Relaxed structures: amorphous Co61P15Si13Fe11

A learned potential made each cell by melting and quenching, and DFT then relaxed it at 0 K.

A cell of the glass, with its volume free (61 Co, 11 Fe, 15 P and 13 Si atoms), relaxed in r2SCAN:
100
Lattice="10.335 0 0 0 10.335 0 0 0 10.335" pbc="T T T"
Si 4.953 0.963 0.074
Co 2.578 1.063 0.246
Co 3.959 3.27 0.225
Si 6.59 7.083 0.158
Co 0.002 1.302 0.319
Fe 2.234 7.285 0.449
Co 0.984 9.507 0.581
Co 5.944 4.788 0.691
Co 8.443 5.816 0.977
Si 0.286 5.013 1.153
Co 3.422 9.435 1.21
Si 8.202 0.434 1.285
Co 6.442 2.4 1.358
Co 1.625 2.997 1.381
Co 8.061 8.458 1.364
Co 9.117 3.341 1.467
Co 4.376 6.218 1.562
Co 0.014 7.339 1.604
Co 5.425 8.357 1.7
Co 3.979 1.788 2.143
Co 6.056 0.229 2.22
Co 2.201 5.483 2.235
P 7.346 4.23 2.314
Co 1.86 0.681 2.522
P 10.268 1.84 2.464
Co 9.879 9.972 2.606
Fe 6.796 6.407 2.729
Co 4.943 4.041 2.767
Co 1.605 8.599 2.758
P 3.514 7.663 2.856
P 2.801 3.484 3.265
Fe 9.185 5.49 3.331
P 6.921 8.729 3.327
Co 8.113 1.564 3.435
Co 0.53 3.776 3.413
Co 8.933 7.869 3.547
Co 4.018 9.854 3.49
Si 5.79 2.025 3.818
Fe 1.064 6.522 4.037
Fe 3.728 5.708 4.083
Co 5.205 7.763 4.31
Co 7.101 3.862 4.426
Co 3.572 1.763 4.536
Fe 0.151 1.273 4.624
P 2.089 10.261 4.566
P 9.174 3.338 4.784
P 6.083 5.748 4.808
Si 8.62 9.888 4.795
Co 0.375 8.885 4.859
Fe 6.068 10.246 4.856
Co 2.786 8.007 5.004
Co 2.109 3.793 5.364
Co 4.704 3.948 5.366
P 9.398 7.01 5.49
Co 7.306 7.784 5.479
Co 10.287 5.043 5.579
Fe 8.055 1.603 5.963
Fe 3.778 0.032 6.223
Si 2.701 5.849 6.228
P 5.348 8.633 6.411
Fe 1.648 1.364 6.524
Fe 5.698 1.905 6.5
Co 7.668 5.593 6.499
Co 4.949 6.382 6.538
P 3.482 2.563 6.574
Co 10.173 2.828 6.68
Co 0.937 7.146 6.718
Co 9.843 0.034 6.782
Si 1.559 9.324 6.79
Co 7.435 9.765 6.916
P 6.033 4.164 7.051
Co 3.381 8.199 7.393
P 9.537 4.938 7.602
Co 8.991 7.978 7.552
Co 1.354 4.499 7.673
Co 7.889 3.315 7.821
Co 3.831 4.297 7.94
Co 6.57 7.823 8.181
Co 5.095 9.866 8.216
Si 6.829 1.017 8.39
Si 9.477 1.566 8.369
Co 3.723 1.626 8.475
Co 2.557 6.467 8.523
Co 1.143 0.463 8.668
Co 5.93 5.568 8.695
Co 0.815 8.443 8.798
Co 8.207 6.046 8.907
Co 5.796 2.969 9.111
Si 1.77 2.686 9.17
Si 3.01 9.527 9.237
Co 0.279 6.174 9.32
Co 8.884 9.834 9.275
Co 9.975 3.664 9.414
Co 4.509 7.773 9.71
P 4.084 5.512 9.855
Co 8.063 1.877 9.971
Si 7.724 4.041 10.006
P 9.226 7.752 9.95
Co 2.086 4.719 10.072
Co 6.549 9.657 10.089

A cell of the glass, with its volume free (61 Co, 11 Fe, 15 P and 13 Si atoms), relaxed in r2SCAN:
100
Lattice="10.3475 0 0 0 10.3475 0 0 0 10.3475" pbc="T T T"
Co 5.954 6.926 0.04
Co 8.226 7.242 0.086
Co 3.717 6.162 0.207
P 7.128 0.632 0.341
Co 3.295 2.31 0.554
Fe 2.005 8.342 0.616
Co 8.738 9.502 0.563
Co 4.874 0.279 0.839
Co 9.287 5.07 0.784
P 9.831 1.033 1.105
P 2.935 4.446 1.153
Co 6.553 8.667 1.598
Co 6.504 2.111 1.738
Co 0.95 3.863 1.719
Si 7.211 4.417 1.739
Co 10.205 7.289 1.65
Fe 2.535 0.125 1.819
Co 4.931 4.088 1.837
Co 8.915 2.863 1.891
Co 3.996 8.298 1.951
Co 2.16 6.241 2.21
Co 0.331 9.59 2.179
Si 5.243 6.464 2.283
Co 7.569 6.499 2.416
P 2.314 2.342 2.522
Co 8.064 0.369 2.552
P 5.857 0.096 2.743
Si 8.619 8.476 2.754
Co 4.367 1.848 2.93
Co 0.37 1.537 3.007
Si 2.028 8.278 3.207
Fe 0.043 5.649 3.254
Si 6.174 3.072 3.696
P 10.17 3.442 3.742
Fe 3.239 4.626 3.77
Fe 3.983 9.813 3.833
Co 8.257 4.527 3.907
Co 5.796 5.232 4.105
Co 6.597 8.603 4.092
Co 8.332 2.081 4.16
Co 3.967 7.116 4.196
Co 0.012 8.203 4.311
Co 2.465 1.236 4.374
P 0.696 10.275 4.399
P 7.679 6.558 4.593
Co 6.174 0.847 4.78
Fe 8.561 9.986 4.753
Co 1.789 6.398 4.893
Co 4.45 2.937 5.342
Co 1.188 4.172 5.37
Co 2.25 9.024 5.503
Co 0.23 1.787 5.574
Co 9.646 5.922 5.558
Si 4.753 8.785 5.724
Co 6.894 3.357 5.797
Si 9.281 3.662 5.975
Co 6.029 6.977 6.026
Co 8.405 8.006 6.12
Co 3.946 0.577 6.193
P 2.393 2.393 6.198
P 5.179 4.943 6.217
Co 8.165 1.218 6.382
P 0.403 7.58 6.394
Co 10.256 9.753 6.481
Co 3.395 6.932 6.623
Fe 7.677 5.35 6.817
Co 6.696 9.586 6.817
Si 5.844 1.584 6.931
Fe 3.138 4.463 7.019
Co 1.11 5.714 7.404
Co 1.709 0.724 7.548
Co 0.803 3.154 7.644
P 3.256 9.479 7.627
Si 9.793 1.281 7.987
Co 8.442 3.176 7.958
Co 5.957 3.567 8.049
Co 4.974 8.194 8.041
Si 7.139 7.396 8.118
Fe 3.7 2.334 8.198
Co 5.088 5.851 8.226
Co 9.458 6.962 8.238
Fe 1.464 8.328 8.227
Fe 8.724 9.406 8.301
Co 4.98 0.205 8.595
Co 7.305 1.139 8.601
P 2.862 6.21 8.61
Si 9.891 4.767 8.887
Co 7.564 5.301 9.184
P 1.696 1.892 9.466
Co 2.024 4.167 9.479
Co 6.683 9.186 9.511
Co 0.388 0.059 9.72
Co 2.835 10.336 9.705
Co 5.414 2.224 9.876
P 10.236 8.223 9.922
Co 10.101 2.723 9.974
Si 5.482 4.557 10.065
Co 1.053 6.272 10.086
Si 4.403 8.674 10.143
Co 7.656 3.175 10.15

A cell of the glass, with its volume free (61 Co, 11 Fe, 15 P and 13 Si atoms), relaxed in r2SCAN:
100
Lattice="10.3515 0 0 0 10.3515 0 0 0 10.3515" pbc="T T T"
Co 7.595 8.023 0.029
Co 0.353 3.564 0.214
Co 1.198 6.057 0.191
Co 9.599 9.635 0.176
Fe 8.491 2.519 0.34
P 1.107 8.307 0.291
P 0.211 1.328 0.36
Co 6.154 1.902 0.391
Co 5.066 4.692 0.355
Co 8.909 5.188 0.754
Co 3.765 1.141 0.881
Co 5.818 9.567 0.88
P 7.689 0.309 1.007
Co 3.444 8.805 1.224
Co 3.351 6.421 1.386
Co 1.47 10.212 1.443
Fe 2.837 3.924 1.456
Co 7.03 4.073 1.659
Fe 9.468 7.202 1.736
Co 7 6.499 1.816
Co 1.333 2.265 2.023
P 5.25 7.755 2.127
Co 9.417 0.815 2.178
Co 0.677 4.995 2.184
Co 4.983 3.054 2.294
Si 5.511 0.898 2.401
Co 9.462 3.332 2.385
Fe 1.452 7.414 2.44
Co 7.797 8.994 2.525
Fe 4.925 5.42 2.815
Si 10.212 9.2 2.772
Co 7.29 2.201 2.973
Fe 3.207 1.427 3.213
Si 8.515 5.296 3.165
P 2.631 9.497 3.246
Co 4.915 9.469 3.464
Co 2.463 5.305 3.584
Co 3.572 7.514 3.796
Co 1.039 0.711 3.953
Si 1.187 3.317 4.025
P 9.225 1.895 4.068
Co 6.264 7.288 4.092
Si 3.891 3.605 4.175
Si 8.739 7.794 4.164
Co 6.532 4.276 4.312
Co 0.094 6.193 4.258
Co 1.163 8.501 4.599
Co 9.115 10.063 4.624
Co 5.281 1.604 4.655
Si 6.743 10.011 4.688
Co 9.331 3.894 4.96
Co 4.312 5.64 5.246
Co 8.16 6.059 5.338
Co 3.133 10.106 5.348
Si 2.1 6.568 5.436
Co 2.637 2.159 5.507
Co 7.562 1.941 5.592
Co 5.078 8.399 5.907
Co 0.016 1.865 6.008
Co 1.475 4.417 6.074
Si 0.674 10.048 6.125
Co 7.509 8.42 6.201
Fe 5.128 3.629 6.265
Si 6.214 6.332 6.294
P 9.917 5.568 6.37
Co 9.858 7.967 6.394
Fe 7.474 4.171 6.711
P 4.308 1.259 6.765
Co 8.794 0.083 6.927
Co 6.284 0.247 6.891
Fe 2.279 8.355 6.916
Co 3.235 5.795 7.442
Co 2.106 0.646 7.562
P 1.349 2.648 7.618
Co 9.764 3.735 7.582
P 8.206 2.133 7.833
Co 3.495 3.019 7.839
Co 0.929 6.561 7.841
Co 4.087 9.659 7.758
Co 7.956 6.491 7.933
P 4.494 7.498 7.932
Co 6.014 2.415 8.211
Fe 5.453 5.108 8.212
Co 6.261 8.611 8.407
Si 8.548 8.792 8.39
Fe 0.63 9.198 8.421
Co 10.133 1.278 8.608
Co 1.672 4.433 8.764
Co 7.675 4.095 9.132
Si 5.382 0.297 9.229
Co 7.652 0.441 9.161
P 9.865 5.148 9.19
Co 2.766 7.723 9.293
Co 9.741 7.3 9.568
Si 2.897 10.073 9.627
P 3.317 5.538 9.689
Co 2.101 1.993 9.775
P 4.312 2.82 9.875
P 6.925 5.902 10.025
Co 5.152 7.207 10.231

A cell of the glass, with its volume free (61 Co, 11 Fe, 15 P and 13 Si atoms), relaxed in r2SCAN:
100
Lattice="10.3334 0 0 0 10.3334 0 0 0 10.3334" pbc="T T T"
Co 7.764 5.355 0.103
Co 3.744 10.119 0.062
Co 0.135 5.042 0.322
Co 0.983 9.355 0.303
Co 9.364 7.482 0.387
Co 5.364 8.216 0.789
Fe 3.812 2.363 0.86
Fe 0.954 2.835 0.938
P 2.039 0.818 1.022
Co 6.346 2.974 1.019
Si 5.631 5.98 1.039
Fe 5.699 0.626 1.178
Co 9.806 0.763 1.306
Co 7.713 9.477 1.355
Co 8.825 3.284 1.517
Si 2.134 5.173 1.578
Fe 2.74 8.342 1.62
Co 4.236 4.475 1.804
Si 9.012 5.603 2.035
Co 7.302 7.076 2.01
P 10.041 8.867 2.046
P 7.831 1.318 2.068
Co 0.601 6.871 2.255
Co 6.866 4.621 2.599
Co 3.685 0.723 2.735
Si 4.842 9.17 2.727
Co 1.207 0.104 2.932
Co 2.424 2.849 2.865
Co 0.437 4.349 2.92
Co 4.26 6.963 2.935
Co 5.211 2.601 3.205
Co 10.19 2.129 3.295
Co 6.376 0.338 3.537
P 7.294 8.591 3.536
Co 8.915 10.076 3.451
P 2.131 7.142 3.741
Co 7.745 2.544 3.82
P 4.896 5.001 3.786
Co 2.748 5.056 3.883
Co 8.929 6.963 3.943
Co 8.743 4.566 4.192
Co 3.028 9.044 4.216
Co 6.612 6.408 4.339
Co 0.455 8.469 4.441
Si 2.362 1.216 4.628
Co 0.509 5.799 4.841
Co 5.498 8.488 4.805
Si 0.076 0.363 5.031
Co 1.437 3.282 5.112
P 6.219 1.949 5.226
Fe 3.91 3.171 5.237
Co 6.294 4.221 5.168
Fe 4.471 0.488 5.362
Si 9.612 2.667 5.449
Co 8.117 0.775 5.539
Fe 7.834 8.169 5.681
Co 4.311 6.146 5.774
P 2.205 5.185 6.117
Co 8.515 5.648 6.171
Co 1.991 7.369 6.178
Si 9.992 7.328 6.349
P 3.832 8.514 6.266
Fe 1.984 9.866 6.396
Co 7.809 3.189 6.573
Si 6.362 6.235 6.731
Co 9.687 9.562 6.848
Co 0.879 1.561 6.956
Co 0.045 4.155 7.039
Co 6.265 1.321 7.299
P 3.958 1.902 7.318
Co 5.736 8.306 7.253
Si 7.469 9.783 7.326
Co 2.573 3.563 7.429
Co 5.227 3.735 7.352
Fe 8.927 1.465 7.776
Co 4.165 10.165 7.824
Si 3.912 5.461 8.113
Co 7.376 4.896 8.162
Co 8.009 7.541 8.153
Co 1.649 5.838 8.379
P 0.853 9.952 8.397
Co 0.178 7.814 8.457
Si 9.504 5.734 8.604
Co 2.45 8.423 8.655
P 6.974 2.879 8.783
P 0.956 3.306 8.88
Co 2.611 1.616 9.137
Co 5.862 6.546 9.115
P 4.514 8.339 9.146
Co 9.12 3.45 9.309
Co 6.344 9.766 9.334
Co 5.152 1.712 9.373
Fe 8.979 9.616 9.424
Co 0.17 1.318 9.496
Fe 5.168 4.248 9.764
Co 2.699 4.152 9.953
Co 7.895 1.366 10.109
Co 3.585 6.507 10.226
P 7.31 7.831 10.241
Si 1.368 7.053 10.328
